Relaxed structures from a DFT study of a free-standing 0.78 nm diameter [100] nanowire of NbP (I41md); 10 atoms per repeat

They can include metastable forms, forms that only their symmetry keeps from distorting, and reference structures, such as a clean host or a free molecule. Many lattices were held, and may come from another functional.

A wire (5 Nb and 5 P atoms), relaxed in PBEsol:
10
Lattice="3.3501 0 0 0 18 0 0 -9 15.5885" pbc="T F F"
P 1.675 2.829 5.859
P 1.675 6.171 5.859
Nb 0 4.5 6.872
Nb 0 1.48 7.088
Nb 0 7.52 7.088
P 1.675 4.5 8.793
P 1.675 0.887 8.869
P 1.675 8.113 8.869
Nb 0 2.676 9.322
Nb 0 6.324 9.322

A wire (5 Nb and 5 P atoms), relaxed in r2SCAN:
10
Lattice="3.3501 0 0 0 18 0 0 -9 15.5885" pbc="T F F"
P 1.675 2.798 5.848
P 1.675 6.202 5.848
Nb 0 4.5 6.878
Nb 0 1.433 7.076
Nb 0 7.567 7.076
P 1.675 4.5 8.835
P 1.675 0.836 8.883
P 1.675 8.164 8.883
Nb 0 2.644 9.308
Nb 0 6.356 9.308
